Relaxed structures from a DFT study of the reaction N-SiH(NMe2)2* + H → N-Si(NMe2)2* + H2 (hydrogen abstraction by a radical; following N-H* + SiH(NMe2)3 → N-SiH(NMe2)2* + HNMe2; the grafted Si is bonded to one NH of the surface) on β-Si3N4(0001) with 6.0 NH2 and 6.0 NH per nm²

They can include metastable forms and reference structures, such as a clean host or a free molecule. Learned potentials proposed many of the starting structures, and made any amorphous part.

A slab (C4H56N71Si46, net moment 1 μB), relaxed in r2SCAN+rVV10 with the first 60 atoms held:
177
Lattice="13.1581 0 0 -6.5791 11.3953 0 0 0 25" pbc="T T F"
H 10.907 0.976 6
H 6.859 1.361 6
H 1.971 1.461 6
H 4.328 4.775 6
H 0.28 5.159 6
H 8.55 5.26 6
H -2.251 8.573 6
H 6.859 8.958 6
H 1.971 9.058 6
H 4.546 1.866 6.36
H -0.657 2.727 6.36
H 9.268 3.005 6.359
H -2.033 5.664 6.36
H 5.922 6.525 6.36
H 2.69 6.803 6.359
H 4.546 9.463 6.36
H -0.657 10.323 6.36
H -3.89 10.602 6.359
N 8.772 0 7.197
Si 10.487 0.212 7.197
Si 7.731 1.378 7.197
Si 1.52 2.207 7.197
N -0.203 2.392 7.197
N 4.609 2.426 7.197
N 8.752 2.779 7.197
N 2.193 3.798 7.197
Si 3.908 4.011 7.197
Si 1.152 5.177 7.197
Si 8.099 6.006 7.197
N -1.97 6.225 7.197
N 6.376 6.19 7.197
N 2.173 6.577 7.197
N -4.386 7.597 7.197
Si -2.672 7.809 7.197
Si 7.731 8.975 7.197
Si 1.52 9.804 7.197
N -0.203 9.989 7.197
N 4.609 10.023 7.197
N -4.406 10.375 7.197
N 4.386 0 8.649
N 10.985 1.02 8.649
N 1.97 1.372 8.649
N 6.782 1.406 8.649
Si 5.059 1.591 8.649
Si -1.152 2.42 8.649
Si 9.251 3.586 8.649
N -2.193 3.798 8.649
N 4.406 4.818 8.649
N 0.203 5.205 8.649
N 8.549 5.171 8.649
Si -1.52 5.39 8.649
Si 5.427 6.218 8.649
Si 2.672 7.384 8.649
N 4.386 7.597 8.649
N -2.173 8.617 8.649
N 1.97 8.969 8.649
N 6.782 9.003 8.649
Si 5.059 9.188 8.649
Si -1.152 10.017 8.649
Si -3.908 11.183 8.649
Si 10.492 0.202 10.101
Si 7.739 1.39 10.101
Si 1.506 2.209 10.102
N -0.219 2.394 10.094
N 4.616 2.413 10.094
N 8.76 2.792 10.095
N 2.192 3.8 10.132
Si 3.913 3.998 10.101
Si 1.158 5.191 10.104
Si 8.085 6.006 10.102
N -1.962 6.212 10.095
N 6.359 6.191 10.095
N 2.182 6.592 10.098
N -4.386 7.596 10.13
Si -2.666 7.797 10.101
Si 7.738 8.987 10.102
Si 1.506 9.803 10.105
N -0.219 9.986 10.095
N 4.616 10.01 10.095
N -4.4 10.39 10.095
N 2.193 11.393 10.129
N 10.988 1.007 11.551
N 1.952 1.378 11.557
N 6.796 1.418 11.551
Si 5.078 1.584 11.555
Si -1.163 2.412 11.554
Si 9.243 3.6 11.559
N -2.195 3.8 11.65
N 4.409 4.802 11.555
N 0.216 5.226 11.56
N 8.529 5.175 11.557
Si -1.506 5.387 11.557
Si 5.416 6.205 11.557
Si 2.667 7.401 11.561
N -2.172 8.599 11.555
N 1.949 8.972 11.566
N 6.794 9.013 11.555
Si 5.076 9.185 11.554
Si -1.165 10.004 11.554
Si -3.914 11.199 11.557
N -2.195 11.394 11.648
N 4.386 7.598 11.657
N -0.155 2.428 12.933
N 4.567 2.451 12.934
N 8.741 2.729 12.941
N 6.419 6.214 12.941
N -2.023 6.252 12.938
N -0.162 10.016 12.937
N 4.567 10.062 12.93
N -4.411 10.324 12.939
Si 10.476 0.24 13.018
Si 7.715 1.365 13.023
Si 1.538 2.212 13.019
Si 3.9 4.018 13.014
Si 1.143 5.163 13.023
Si 8.115 6.004 13.021
N 2.182 6.526 12.952
Si -2.69 7.824 13.015
Si 7.719 8.96 13.019
Si 1.531 9.815 13.028
N 8.772 0.003 13.17
N 2.195 3.802 13.183
N 8.765 7.596 13.184
H 4.177 1.819 13.631
H 9.491 2.683 13.631
H -0.499 3.097 13.62
H -2.441 5.616 13.617
H 2.964 6.428 13.601
H 6.081 6.892 13.622
H 4.222 9.431 13.647
H -3.656 10.278 13.623
H -0.502 10.701 13.612
N 10.915 1.148 14.42
N 6.728 1.26 14.424
N 2.096 1.381 14.43
N 4.345 4.917 14.421
N 0.141 5.099 14.43
N 8.678 5.176 14.428
N -2.247 8.735 14.415
N 6.716 8.893 14.431
H 11.9 1.344 14.534
H 1.827 8.004 14.481
H -1.269 8.963 14.516
N 1.987 9.008 14.491
H 1.779 0.431 14.562
H 8.373 4.224 14.574
H 5.328 5.107 14.557
H -0.526 5.847 14.552
H 6.091 9.669 14.595
H 6.09 2.002 14.663
H 7.151 0.803 15.222
H 10.529 0.73 15.261
H 2.016 1.917 15.283
H 3.909 4.592 15.273
H 0.639 4.908 15.288
H 8.656 5.713 15.283
H -2.645 8.404 15.282
H 7.215 8.648 15.275
H 3.985 7.423 15.506
Si 2.447 9.746 15.973
H -0.215 9.115 16.368
C 3.936 7.486 16.593
H -0.939 10.715 16.618
N 1.173 10.636 16.737
C -0.135 10.04 16.942
H 3.684 6.49 16.976
H 4.943 7.737 16.96
N 2.944 8.453 17.017
H 8.984 0.806 17.379
H 7.253 1.184 17.39
C 7.993 0.393 17.58
H -0.304 9.793 18.002
C 2.895 8.593 18.457
H 7.934 0.148 18.651
H 2.135 9.318 18.744
H 2.641 7.632 18.921
H 3.858 8.916 18.88

A slab (C4H56N71Si46, net moment 1 μB), relaxed in r2SCAN+rVV10 with the first 60 atoms held:
177
Lattice="13.1581 0 0 -6.5791 11.3953 0 0 0 25" pbc="T T F"
H 10.907 0.976 6
H 6.859 1.361 6
H 1.971 1.461 6
H 4.328 4.775 6
H 0.28 5.159 6
H 8.55 5.26 6
H -2.251 8.573 6
H 6.859 8.958 6
H 1.971 9.058 6
H 4.546 1.866 6.36
H -0.657 2.727 6.36
H 9.268 3.005 6.359
H -2.033 5.664 6.36
H 5.922 6.525 6.36
H 2.69 6.803 6.359
H 4.546 9.463 6.36
H -0.657 10.323 6.36
H -3.89 10.602 6.359
N 8.772 0 7.197
Si 10.487 0.212 7.197
Si 7.731 1.378 7.197
Si 1.52 2.207 7.197
N -0.203 2.392 7.197
N 4.609 2.426 7.197
N 8.752 2.779 7.197
N 2.193 3.798 7.197
Si 3.908 4.011 7.197
Si 1.152 5.177 7.197
Si 8.099 6.006 7.197
N -1.97 6.225 7.197
N 6.376 6.19 7.197
N 2.173 6.577 7.197
N -4.386 7.597 7.197
Si -2.672 7.809 7.197
Si 7.731 8.975 7.197
Si 1.52 9.804 7.197
N -0.203 9.989 7.197
N 4.609 10.023 7.197
N -4.406 10.375 7.197
N 4.386 0 8.649
N 10.985 1.02 8.649
N 1.97 1.372 8.649
N 6.782 1.406 8.649
Si 5.059 1.591 8.649
Si -1.152 2.42 8.649
Si 9.251 3.586 8.649
N -2.193 3.798 8.649
N 4.406 4.818 8.649
N 0.203 5.205 8.649
N 8.549 5.171 8.649
Si -1.52 5.39 8.649
Si 5.427 6.218 8.649
Si 2.672 7.384 8.649
N 4.386 7.597 8.649
N -2.173 8.617 8.649
N 1.97 8.969 8.649
N 6.782 9.003 8.649
Si 5.059 9.188 8.649
Si -1.152 10.017 8.649
Si -3.908 11.183 8.649
Si 10.492 0.202 10.101
Si 7.739 1.39 10.101
Si 1.506 2.209 10.102
N -0.219 2.394 10.094
N 4.616 2.412 10.094
N 8.76 2.792 10.095
N 2.192 3.8 10.132
Si 3.913 3.998 10.101
Si 1.158 5.191 10.104
Si 8.085 6.006 10.102
N -1.962 6.212 10.095
N 6.359 6.191 10.095
N 2.181 6.592 10.098
N -4.386 7.597 10.13
Si -2.666 7.797 10.101
Si 7.738 8.987 10.101
Si 1.506 9.803 10.105
N -0.219 9.986 10.095
N 4.616 10.01 10.095
N -4.4 10.39 10.095
N 2.193 11.393 10.129
N 10.989 1.007 11.552
N 1.952 1.378 11.557
N 6.796 1.417 11.551
Si 5.078 1.584 11.554
Si -1.163 2.411 11.555
Si 9.244 3.601 11.559
N 4.409 4.802 11.554
N 0.216 5.225 11.56
N 8.53 5.175 11.556
Si -1.506 5.387 11.558
Si 5.415 6.206 11.556
Si 2.667 7.401 11.561
N -2.172 8.599 11.555
N 1.949 8.972 11.566
N 6.793 9.013 11.555
Si 5.075 9.185 11.554
Si -1.166 10.004 11.554
Si -3.914 11.199 11.557
N -2.195 11.394 11.648
N -2.195 3.8 11.65
N 4.386 7.598 11.656
N -0.155 2.427 12.934
N 4.567 2.451 12.933
N 8.742 2.73 12.941
N 6.419 6.214 12.939
N -2.022 6.252 12.938
N -0.162 10.016 12.937
N 4.567 10.061 12.931
N -4.411 10.323 12.939
Si 10.476 0.24 13.018
Si 7.716 1.365 13.023
Si 1.539 2.211 13.019
Si 3.901 4.018 13.013
Si 1.144 5.162 13.023
Si 8.114 6.004 13.02
N 2.182 6.525 12.951
Si -2.69 7.824 13.016
Si 7.719 8.96 13.019
Si 1.531 9.815 13.028
N 8.772 0.003 13.171
N 2.196 3.802 13.184
N 8.764 7.596 13.184
H 4.179 1.819 13.631
H 9.491 2.684 13.632
H -0.499 3.097 13.621
H -2.439 5.618 13.62
H 2.962 6.43 13.601
H 6.079 6.89 13.622
H 4.222 9.43 13.647
H -3.656 10.277 13.622
H -0.502 10.703 13.611
N 10.915 1.147 14.421
N 6.728 1.262 14.424
N 2.095 1.38 14.43
N 4.349 4.915 14.421
N 0.143 5.098 14.431
N 8.677 5.177 14.428
N -2.248 8.736 14.414
N 6.717 8.893 14.432
H 11.9 1.343 14.535
H 1.809 8.004 14.482
H -1.269 8.963 14.514
N 1.983 9.006 14.491
H 1.777 0.43 14.561
H 8.373 4.225 14.575
H 5.333 5.101 14.555
H -0.525 5.845 14.555
H 6.092 9.669 14.598
H 6.092 2.003 14.665
H 7.153 0.801 15.219
H 10.531 0.728 15.263
H 2.014 1.915 15.283
H 3.915 4.587 15.273
H 0.64 4.903 15.289
H 8.645 5.717 15.281
H -2.647 8.408 15.283
H 7.22 8.648 15.274
H 3.934 7.391 15.535
Si 2.438 9.736 15.978
H -0.23 9.156 16.365
C 3.829 7.418 16.619
H -0.931 10.769 16.585
N 1.178 10.661 16.724
H 3.493 6.426 16.949
C -0.14 10.087 16.926
N 2.882 8.433 17.031
H 4.826 7.589 17.051
H 9.004 0.824 17.353
H 7.276 1.211 17.38
C 8.013 0.417 17.563
H -0.324 9.858 17.987
C 2.79 8.552 18.469
H 7.963 0.173 18.636
H 2.064 9.317 18.742
H 2.462 7.601 18.907
H 3.755 8.81 18.93

A slab (C4H56N71Si46, net moment 1 μB), relaxed in r2SCAN+rVV10 with the first 60 atoms held:
177
Lattice="13.1581 0 0 -6.5791 11.3953 0 0 0 25" pbc="T T F"
H 10.907 0.976 6
H 6.859 1.361 6
H 1.971 1.461 6
H 4.328 4.775 6
H 0.28 5.159 6
H 8.55 5.26 6
H -2.251 8.573 6
H 6.859 8.958 6
H 1.971 9.058 6
H 4.546 1.866 6.36
H -0.657 2.727 6.36
H 9.268 3.005 6.359
H -2.033 5.664 6.36
H 5.922 6.525 6.36
H 2.69 6.803 6.359
H 4.546 9.463 6.36
H -0.657 10.323 6.36
H -3.89 10.602 6.359
N 8.772 0 7.197
Si 10.487 0.212 7.197
Si 7.731 1.378 7.197
Si 1.52 2.207 7.197
N -0.203 2.392 7.197
N 4.609 2.426 7.197
N 8.752 2.779 7.197
N 2.193 3.798 7.197
Si 3.908 4.011 7.197
Si 1.152 5.177 7.197
Si 8.099 6.006 7.197
N -1.97 6.225 7.197
N 6.376 6.19 7.197
N 2.173 6.577 7.197
N -4.386 7.597 7.197
Si -2.672 7.809 7.197
Si 7.731 8.975 7.197
Si 1.52 9.804 7.197
N -0.203 9.989 7.197
N 4.609 10.023 7.197
N -4.406 10.375 7.197
N 4.386 0 8.649
N 10.985 1.02 8.649
N 1.97 1.372 8.649
N 6.782 1.406 8.649
Si 5.059 1.591 8.649
Si -1.152 2.42 8.649
Si 9.251 3.586 8.649
N -2.193 3.798 8.649
N 4.406 4.818 8.649
N 0.203 5.205 8.649
N 8.549 5.171 8.649
Si -1.52 5.39 8.649
Si 5.427 6.218 8.649
Si 2.672 7.384 8.649
N 4.386 7.597 8.649
N -2.173 8.617 8.649
N 1.97 8.969 8.649
N 6.782 9.003 8.649
Si 5.059 9.188 8.649
Si -1.152 10.017 8.649
Si -3.908 11.183 8.649
Si 10.492 0.201 10.103
Si 7.738 1.389 10.102
Si 1.505 2.208 10.102
N -0.22 2.392 10.096
N 4.616 2.413 10.095
N 8.761 2.792 10.095
N 2.193 3.799 10.131
Si 3.914 3.998 10.102
Si 1.159 5.188 10.102
Si 8.086 6.007 10.102
N -1.961 6.212 10.096
N 6.36 6.189 10.095
N 2.183 6.589 10.095
N -4.387 7.597 10.129
Si -2.666 7.797 10.102
Si 7.738 8.987 10.101
Si 1.505 9.803 10.104
N -0.219 9.988 10.094
N 4.616 10.009 10.096
N -4.4 10.39 10.094
N 2.193 11.393 10.129
N 4.383 0.002 11.644
N 10.988 1.002 11.557
N 1.951 1.378 11.557
N 6.794 1.421 11.553
Si 5.076 1.587 11.556
Si -1.164 2.407 11.559
Si 9.247 3.601 11.557
N 4.411 4.8 11.557
N 0.218 5.221 11.558
N 8.534 5.176 11.556
Si -1.504 5.387 11.559
Si 5.419 6.204 11.557
Si 2.67 7.398 11.555
N -2.172 8.602 11.553
N 1.948 8.967 11.561
N 6.795 9.017 11.556
Si 5.076 9.184 11.556
Si -1.167 10.008 11.554
Si -3.913 11.201 11.554
N -2.192 3.799 11.652
N 4.388 7.596 11.654
N -0.159 2.413 12.942
N 4.572 2.451 12.942
N 8.747 2.728 12.938
N 6.426 6.217 12.939
N -2.008 6.258 12.94
N 2.194 6.511 12.944
N -0.166 10.018 12.932
N 4.56 10.052 12.937
N -4.405 10.326 12.936
Si 10.469 0.229 13.021
Si 7.718 1.364 13.019
Si 1.536 2.204 13.022
Si 3.901 4.017 13.018
Si 1.145 5.154 13.02
Si 8.122 6.008 13.019
Si -2.676 7.83 13.021
Si 7.729 8.961 13.015
Si 1.525 9.812 13.019
N 8.766 0 13.164
N 2.195 3.794 13.184
N -4.383 7.599 13.18
H 4.173 1.817 13.633
H 9.497 2.687 13.627
H -0.506 3.077 13.632
H -2.419 5.627 13.628
H 2.985 6.397 13.581
H 6.089 6.898 13.619
H 4.162 9.423 13.63
H -3.646 10.283 13.616
H -0.524 10.658 13.639
H 1.883 7.936 14.282
N 10.892 1.117 14.44
N 6.741 1.283 14.44
N 2.099 1.375 14.431
N 4.334 4.934 14.422
N 0.147 5.092 14.428
N 8.684 5.18 14.428
N -2.258 8.732 14.434
N 2.008 8.943 14.433
N 6.728 8.895 14.424
H 1.785 0.425 14.568
H 11.868 1.307 14.612
H 6.103 2.041 14.634
H 8.373 4.231 14.572
H 5.314 5.136 14.559
H -0.51 5.845 14.571
H 6.08 9.656 14.568
H -1.287 8.899 14.661
H 10.417 0.799 15.276
H 7.254 0.994 15.263
H 2.036 1.913 15.284
H 3.897 4.619 15.277
H 0.641 4.867 15.28
H 8.64 5.72 15.281
H -2.776 8.45 15.254
H 7.222 8.668 15.276
H 4.22 8.097 15.485
Si 1.757 9.476 16.047
C 4.189 8.163 16.571
H 0.546 7.069 16.658
N 0.194 9.133 16.718
H -1.164 7.516 16.751
H 4.989 8.842 16.902
H -1.721 9.988 16.935
H 4.416 7.168 16.975
N 2.885 8.601 17.022
H -0.374 11.128 16.982
C -0.156 7.779 17.1
C -0.689 10.129 17.283
H -0.136 7.638 18.192
H -0.701 10.089 18.384
C 2.785 8.652 18.466
H 1.808 9.033 18.765
H 2.912 7.652 18.898
H 3.554 9.302 18.907

A slab (C4H56N71Si46, net moment 1 μB), relaxed in r2SCAN+rVV10 with the first 60 atoms held:
177
Lattice="13.1581 0 0 -6.5791 11.3953 0 0 0 25" pbc="T T F"
H 10.907 0.976 6
H 6.859 1.361 6
H 1.971 1.461 6
H 4.328 4.775 6
H 0.28 5.159 6
H 8.55 5.26 6
H -2.251 8.573 6
H 6.859 8.958 6
H 1.971 9.058 6
H 4.546 1.866 6.36
H -0.657 2.727 6.36
H 9.268 3.005 6.359
H -2.033 5.664 6.36
H 5.922 6.525 6.36
H 2.69 6.803 6.359
H 4.546 9.463 6.36
H -0.657 10.323 6.36
H -3.89 10.602 6.359
N 8.772 0 7.197
Si 10.487 0.212 7.197
Si 7.731 1.378 7.197
Si 1.52 2.207 7.197
N -0.203 2.392 7.197
N 4.609 2.426 7.197
N 8.752 2.779 7.197
N 2.193 3.798 7.197
Si 3.908 4.011 7.197
Si 1.152 5.177 7.197
Si 8.099 6.006 7.197
N -1.97 6.225 7.197
N 6.376 6.19 7.197
N 2.173 6.577 7.197
N -4.386 7.597 7.197
Si -2.672 7.809 7.197
Si 7.731 8.975 7.197
Si 1.52 9.804 7.197
N -0.203 9.989 7.197
N 4.609 10.023 7.197
N -4.406 10.375 7.197
N 4.386 0 8.649
N 10.985 1.02 8.649
N 1.97 1.372 8.649
N 6.782 1.406 8.649
Si 5.059 1.591 8.649
Si -1.152 2.42 8.649
Si 9.251 3.586 8.649
N -2.193 3.798 8.649
N 4.406 4.818 8.649
N 0.203 5.205 8.649
N 8.549 5.171 8.649
Si -1.52 5.39 8.649
Si 5.427 6.218 8.649
Si 2.672 7.384 8.649
N 4.386 7.597 8.649
N -2.173 8.617 8.649
N 1.97 8.969 8.649
N 6.782 9.003 8.649
Si 5.059 9.188 8.649
Si -1.152 10.017 8.649
Si -3.908 11.183 8.649
Si 10.492 0.201 10.103
Si 7.739 1.389 10.102
Si 1.505 2.208 10.102
N -0.22 2.392 10.096
N 4.616 2.413 10.095
N 8.761 2.791 10.095
N 2.193 3.799 10.131
Si 3.914 3.998 10.101
Si 1.159 5.189 10.102
Si 8.086 6.007 10.102
N -1.961 6.212 10.096
N 6.36 6.189 10.095
N 2.183 6.589 10.095
N -4.387 7.597 10.129
Si -2.665 7.797 10.101
Si 7.738 8.987 10.101
Si 1.505 9.802 10.104
N -0.219 9.988 10.094
N 4.616 10.009 10.096
N -4.401 10.39 10.094
N 2.193 11.393 10.13
N 4.383 0.002 11.643
N 10.989 1.002 11.558
N 1.951 1.378 11.557
N 6.794 1.421 11.553
Si 5.076 1.586 11.555
Si -1.164 2.407 11.559
Si 9.247 3.601 11.557
N 4.412 4.799 11.557
N 0.218 5.221 11.558
N 8.534 5.176 11.556
Si -1.504 5.387 11.558
Si 5.419 6.204 11.557
Si 2.67 7.399 11.555
N -2.171 8.602 11.553
N 1.947 8.967 11.562
N 6.795 9.017 11.556
Si 5.076 9.184 11.557
Si -1.167 10.008 11.554
Si -3.913 11.201 11.554
N -2.192 3.799 11.652
N 4.388 7.596 11.654
N -0.159 2.414 12.942
N 4.571 2.45 12.941
N 8.748 2.727 12.937
N 6.426 6.217 12.939
N -2.009 6.257 12.94
N 2.196 6.509 12.943
N -0.166 10.021 12.933
N 4.56 10.051 12.937
N -4.405 10.325 12.936
Si 10.469 0.23 13.022
Si 7.719 1.364 13.018
Si 1.536 2.204 13.022
Si 3.9 4.016 13.017
Si 1.145 5.155 13.02
Si 8.122 6.008 13.019
Si -2.677 7.829 13.019
Si 7.728 8.961 13.015
Si 1.525 9.811 13.023
N 8.766 0 13.164
N 2.195 3.794 13.184
N -4.383 7.599 13.18
H 4.17 1.816 13.631
H 9.499 2.685 13.626
H -0.507 3.077 13.633
H -2.419 5.626 13.628
H 2.986 6.396 13.58
H 6.089 6.898 13.618
H 4.162 9.423 13.631
H -3.646 10.282 13.616
H -0.521 10.669 13.635
H 1.878 7.933 14.279
N 10.892 1.118 14.44
N 6.739 1.284 14.437
N 2.099 1.375 14.431
N 4.335 4.931 14.421
N 0.148 5.096 14.43
N 8.684 5.18 14.428
N -2.253 8.733 14.429
N 2.004 8.939 14.434
N 6.729 8.893 14.424
H 1.784 0.425 14.567
H 11.869 1.309 14.609
H 6.099 2.041 14.627
H 8.374 4.229 14.571
H 5.315 5.135 14.557
H -0.507 5.851 14.571
H -1.278 8.904 14.636
H 6.077 9.652 14.57
H 10.42 0.797 15.276
H 7.257 1.005 15.262
H 2.034 1.911 15.285
H 3.898 4.619 15.277
H 0.646 4.878 15.282
H 8.639 5.718 15.281
H -2.755 8.445 15.258
H 7.222 8.664 15.276
H 4.195 8.006 15.427
Si 1.793 9.452 16.062
C 4.174 8.028 16.515
H -1.166 7.589 16.735
H 0.532 7.098 16.817
N 0.238 9.171 16.772
H -1.645 10.135 16.775
H 4.36 7.007 16.874
H 5.007 8.655 16.866
N 2.898 8.507 16.999
H -0.248 11.194 16.98
C -0.187 7.842 17.164
C -0.651 10.214 17.235
H -0.272 7.747 18.257
H -0.784 10.174 18.327
C 2.825 8.51 18.446
H 2.908 7.489 18.839
H 1.875 8.93 18.778
H 3.636 9.102 18.893

A slab (C4H56N71Si46, net moment 1 μB), relaxed in r2SCAN+rVV10 with the first 60 atoms held:
177
Lattice="13.1581 0 0 -6.5791 11.3953 0 0 0 25" pbc="T T F"
H 10.907 0.976 6
H 6.859 1.361 6
H 1.971 1.461 6
H 4.328 4.775 6
H 0.28 5.159 6
H 8.55 5.26 6
H -2.251 8.573 6
H 6.859 8.958 6
H 1.971 9.058 6
H 4.546 1.866 6.36
H -0.657 2.727 6.36
H 9.268 3.005 6.359
H -2.033 5.664 6.36
H 5.922 6.525 6.36
H 2.69 6.803 6.359
H 4.546 9.463 6.36
H -0.657 10.323 6.36
H -3.89 10.602 6.359
N 8.772 0 7.197
Si 10.487 0.212 7.197
Si 7.731 1.378 7.197
Si 1.52 2.207 7.197
N -0.203 2.392 7.197
N 4.609 2.426 7.197
N 8.752 2.779 7.197
N 2.193 3.798 7.197
Si 3.908 4.011 7.197
Si 1.152 5.177 7.197
Si 8.099 6.006 7.197
N -1.97 6.225 7.197
N 6.376 6.19 7.197
N 2.173 6.577 7.197
N -4.386 7.597 7.197
Si -2.672 7.809 7.197
Si 7.731 8.975 7.197
Si 1.52 9.804 7.197
N -0.203 9.989 7.197
N 4.609 10.023 7.197
N -4.406 10.375 7.197
N 4.386 0 8.649
N 10.985 1.02 8.649
N 1.97 1.372 8.649
N 6.782 1.406 8.649
Si 5.059 1.591 8.649
Si -1.152 2.42 8.649
Si 9.251 3.586 8.649
N -2.193 3.798 8.649
N 4.406 4.818 8.649
N 0.203 5.205 8.649
N 8.549 5.171 8.649
Si -1.52 5.39 8.649
Si 5.427 6.218 8.649
Si 2.672 7.384 8.649
N 4.386 7.597 8.649
N -2.173 8.617 8.649
N 1.97 8.969 8.649
N 6.782 9.003 8.649
Si 5.059 9.188 8.649
Si -1.152 10.017 8.649
Si -3.908 11.183 8.649
Si 10.492 0.201 10.103
Si 7.738 1.389 10.102
Si 1.505 2.208 10.102
N -0.22 2.392 10.096
N 4.616 2.413 10.095
N 8.761 2.791 10.095
N 2.193 3.799 10.131
Si 3.914 3.998 10.102
Si 1.159 5.189 10.102
Si 8.086 6.007 10.102
N -1.961 6.212 10.096
N 6.36 6.189 10.095
N 2.183 6.589 10.095
N -4.387 7.597 10.13
Si -2.666 7.797 10.102
Si 7.738 8.987 10.101
Si 1.505 9.803 10.104
N -0.219 9.988 10.094
N 4.616 10.009 10.096
N -4.401 10.39 10.094
N 2.193 11.393 10.13
N 4.383 0.002 11.643
N 10.989 1.002 11.558
N 1.95 1.378 11.557
N 6.794 1.422 11.553
Si 5.076 1.587 11.555
Si -1.164 2.407 11.559
Si 9.247 3.601 11.557
N 4.412 4.799 11.557
N 0.218 5.221 11.558
N 8.534 5.176 11.555
Si -1.503 5.387 11.558
Si 5.419 6.204 11.557
Si 2.67 7.399 11.555
N -2.171 8.602 11.553
N 1.947 8.968 11.562
N 6.795 9.017 11.556
Si 5.076 9.184 11.557
Si -1.167 10.008 11.554
Si -3.913 11.201 11.554
N -2.192 3.799 11.651
N 4.388 7.596 11.653
N -0.159 2.415 12.942
N 4.57 2.45 12.941
N 8.749 2.727 12.937
N 6.426 6.217 12.938
N -2.009 6.257 12.939
N 2.195 6.51 12.943
N -0.167 10.021 12.932
N 4.559 10.051 12.937
N -4.404 10.325 12.937
Si 10.469 0.229 13.022
Si 7.719 1.365 13.018
Si 1.536 2.205 13.022
Si 3.9 4.017 13.018
Si 1.145 5.155 13.02
Si 8.122 6.008 13.019
Si -2.676 7.829 13.02
Si 7.728 8.961 13.015
Si 1.524 9.812 13.022
N 8.766 0 13.164
N 2.195 3.794 13.184
N -4.383 7.599 13.18
H 4.169 1.816 13.631
H 9.5 2.684 13.625
H -0.506 3.079 13.632
H -2.419 5.626 13.628
H 2.986 6.398 13.582
H 6.089 6.898 13.618
H 4.162 9.423 13.631
H -3.646 10.281 13.617
H -0.523 10.665 13.637
H 1.874 7.935 14.281
N 10.893 1.118 14.439
N 6.74 1.288 14.438
N 2.099 1.375 14.431
N 4.335 4.932 14.421
N 0.148 5.097 14.43
N 8.684 5.179 14.428
N -2.254 8.729 14.431
N 2.002 8.94 14.434
N 6.728 8.893 14.424
H 1.785 0.425 14.565
H 11.869 1.31 14.607
H 6.101 2.047 14.623
H 8.374 4.229 14.57
H 5.316 5.135 14.556
H -0.507 5.853 14.571
H -1.279 8.897 14.645
H 6.078 9.652 14.57
H 10.422 0.797 15.276
H 7.262 1.019 15.263
H 2.033 1.911 15.285
H 3.9 4.617 15.277
H 0.647 4.879 15.282
H 8.637 5.718 15.281
H -2.759 8.44 15.257
H 7.222 8.664 15.276
H 4.188 8.026 15.452
Si 1.772 9.464 16.057
C 4.168 8.074 16.539
H 0.541 7.097 16.844
H -1.166 7.564 16.774
N 0.214 9.165 16.756
H -1.695 10.068 16.809
H 4.368 7.065 16.923
H 4.992 8.721 16.874
H -0.329 11.18 16.889
N 2.884 8.546 17.011
C -0.184 7.839 17.184
C -0.684 10.202 17.214
H -0.254 7.767 18.28
H -0.763 10.214 18.313
C 2.807 8.578 18.457
H 1.856 9.002 18.778
H 2.891 7.566 18.873
H 3.616 9.181 18.894
